Relaxed surfaces of BeSeO4 (I-4)

Miller indices refer to the conventional cell with roughly a = 4.7 Å, c = 7.2 Å. A slab's termination, or an adsorbate's site, needn't be the most stable one. Unless it was free, the lattice is the bulk crystal's, which may come from another functional.

A (100) slab (5 Be, 20 O and 5 Se atoms), relaxed in r2SCAN:
30
Lattice="4.6621 0 0 0 7.1066 0 0 0 25.5491" pbc="T T F"
O 3.941 6.283 6.904
O 1.254 4.488 7.421
Se 4.646 5.388 8.004
Be 2.211 3.833 8.434
O 3.646 4.247 8.73
O 1.62 2.657 9.276
O 0.693 6.181 9.284
O 3.492 0.846 9.719
Se 2.34 1.747 10.449
Be 0.004 7.064 10.419
O 1.164 0.851 11.153
O 3.052 2.668 11.605
O 3.938 6.22 11.615
O 1.162 4.404 12.054
Be 2.331 3.538 12.775
Se 0 5.315 12.775
O 3.5 4.404 13.495
O 1.61 2.668 13.944
O 0.724 6.22 13.934
O 3.498 0.851 14.396
Se 2.322 1.747 15.1
Be 4.658 7.064 15.13
O 1.17 0.846 15.83
O 3.043 2.657 16.273
O 3.969 6.181 16.265
O 1.017 4.247 16.819
Be 2.451 3.833 17.115
Se 0.017 5.388 17.545
O 3.408 4.488 18.128
O 0.721 6.283 18.645

A (100) slab (5 Be, 20 O and 5 Se atoms), relaxed in r2SCAN with the first 12 atoms held:
30
Lattice="4.6621 0 0 0 7.1066 0 0 0 25.1129" pbc="T T F"
Be 0 0 10.45
Se 2.331 1.777 10.45
O 1.169 0.87 11.17
O 3.051 2.683 11.612
O 3.942 6.237 11.618
O 1.162 4.423 12.061
Be 2.331 3.553 12.781
Se 0 5.33 12.781
O 3.5 4.423 13.501
O 1.611 2.683 13.949
O 0.72 6.237 13.943
O 3.493 0.87 14.392
O 4.095 6.308 6.882
O 1.489 4.608 7.365
O 3.71 3.155 7.676
Se 0.218 5.465 7.965
Be 2.287 3.501 8.131
O 3.914 4.164 8.748
O 1.592 2.704 9.307
O 0.763 6.241 9.314
O 3.483 0.859 9.735
Se 2.323 1.765 15.104
Be 4.646 7.072 15.138
O 1.17 0.863 15.842
O 3.047 2.677 16.277
O 3.979 6.198 16.274
O 1.01 4.274 16.832
Be 2.466 3.908 17.059
Se 0.06 5.467 17.601
O 3.396 4.545 18.115

A (112) slab (5 Be, 20 O and 5 Se atoms), relaxed in r2SCAN with the first 12 atoms held:
30
Lattice="4.847 0 0 0 6.5933 0 0 0 26.0055" pbc="T T F"
O 2.183 1.961 11.805
O 4.576 6.276 11.783
O 4.151 3.614 12.242
O 1.751 4.632 12.271
Be 2.605 3.297 12.63
Se 0.181 4.945 12.63
O 2.334 2.979 14.2
O 4.788 5.258 14.222
O 1.909 0.317 14.659
O 4.356 1.335 14.687
Be 0.363 0 15.046
Se 2.786 1.648 15.046
O 4.188 6.296 6.883
O 1.347 4.602 7.4
O 3.756 3.634 7.515
Se 4.629 5.04 7.746
Be 2.317 3.625 8.057
O 1.862 2.852 9.321
O 4.466 5.255 9.394
O 1.581 0.258 9.864
O 4.015 1.342 9.867
Se 2.439 1.601 10.225
Be 0.01 6.562 10.207
O 2.529 2.07 16.619
O 0.111 6.318 16.606
Be 2.986 3.511 17.08
O 4.511 3.699 17.065
O 2.083 4.707 17.338
Se 0.475 5.065 17.62
O 0.178 5.408 19.135

A (110) slab (10 Be, 40 O and 10 Se atoms), relaxed in r2SCAN with the first 30 atoms held:
60
Lattice="6.5933 0 0 0 7.1066 0 0 0 30.3831" pbc="T T F"
O 5.258 0.87 11.891
O 1.961 4.423 11.891
Be 0 0 12.208
Be 3.297 3.553 12.208
O 1.335 0.87 12.525
O 4.632 4.423 12.525
O 2.979 2.683 13.543
O 6.276 6.237 13.543
Se 1.648 1.777 13.856
Se 4.945 5.33 13.856
O 0.317 2.683 14.169
O 3.614 6.237 14.169
O 1.961 0.87 15.187
O 5.258 4.423 15.187
Be 3.297 0 15.504
Be 0 3.553 15.504
O 4.632 0.87 15.822
O 1.335 4.423 15.822
O 6.276 2.683 16.84
O 2.979 6.237 16.84
Se 4.945 1.777 17.153
Se 1.648 5.33 17.153
O 3.614 2.683 17.466
O 0.317 6.237 17.466
O 5.258 0.87 18.484
O 1.961 4.423 18.484
Be 0 0 18.801
Be 3.297 3.553 18.801
O 1.335 0.87 19.118
O 4.632 4.423 19.118
O 6.477 6.878 7.024
Se 5.174 5.58 7.157
Se 1.062 1.154 7.253
O 3.76 6.381 7.524
O 0.167 2.508 7.636
O 5.472 4.686 8.524
O 1.882 0.8 8.655
Be 0 3.548 8.892
Be 3.282 7.103 8.903
O 4.591 0.92 9.234
O 1.382 4.36 9.223
O 3.029 6.166 10.21
O 6.207 2.763 10.268
Se 1.67 5.305 10.54
Se 4.919 1.798 10.578
O 3.573 2.673 10.896
O 0.351 6.237 10.851
O 2.987 2.692 20.09
O 6.35 6.149 20.137
Se 1.688 1.769 20.458
Se 5.026 5.243 20.484
O 0.474 2.758 20.898
O 3.758 6.201 20.916
Be 3.784 0.511 21.617
O 2.207 0.861 21.722
O 4.937 1.384 21.826
Be 5.723 2.647 21.807
O 5.253 4.236 21.753
O 5.908 2.448 23.526
O 0.375 1.99 23.958

A (301) slab (7 Be, 28 O and 7 Se atoms), relaxed in r2SCAN with the first 18 atoms held:
42
Lattice="4.6621 0 0 -2.3311 10.9119 0 0 0 25.2802" pbc="T T F"
Be 0 6.943 10.549
O 3.051 2.373 10.739
Se 2.331 8.678 10.928
O 1.169 7.639 11.438
O 1.162 3.977 11.549
O -0.72 5.843 11.505
Be 2.331 2.973 12.067
O -1.611 9.316 12.258
Se 0 4.709 12.446
O 1.611 1.874 13.023
O 3.5 3.669 12.956
O 3.493 0.008 13.067
Be 2.331 9.916 13.585
O 0.72 5.347 13.776
Se 2.331 0.74 13.965
O 1.611 8.816 14.541
O -1.162 10.612 14.474
O -1.169 6.95 14.586
O -0.76 6.941 6.892
O 1.191 5.059 7.027
Se -0.053 5.856 7.806
Be 2.17 4.269 7.901
O 3.601 4.587 8.273
O 1.635 2.86 8.397
O 3.668 1.126 8.539
O 0.69 6.355 9.195
Be 4.587 0.171 9.372
Se 2.406 1.785 9.371
O 1.372 0.55 9.704
O 1.623 9.822 9.93
O -1.175 7.971 10.001
Be -0.006 6.027 15.183
O 3.083 1.396 15.261
Se 2.383 7.738 15.572
O -0.659 4.816 16.027
O 1.216 6.64 15.979
O 1.072 2.826 16.136
Be 2.496 2.375 16.378
O -1.613 8.422 16.839
Se 0.072 3.79 17.108
O 3.482 2.752 17.48
O 0.797 4.392 18.376
